Relaxed structures from a DFT study of the gas-phase addition VOCl3 + CH3OH → V(CH3O)(OH)Cl3

They can include metastable forms and fragments. Learned potentials proposed many of the starting structures.

A free molecule (1 C, 3 Cl, 4 H, 2 O and 1 V atoms, singlet), relaxed in ωB97X-D3(BJ):
11
pbc="F F F"
V -0.945 0.264 0.411
C 1.831 0.142 -0.745
H 2.058 -0.882 -0.412
H 2.644 0.826 -0.456
H 1.694 0.162 -1.838
O 0.645 0.584 -0.135
Cl -0.967 1.702 1.986
Cl -0.138 -1.819 0.734
Cl -1.812 0.998 -1.426
O -2.452 -0.514 0.864
H -2.557 -1.462 1.017
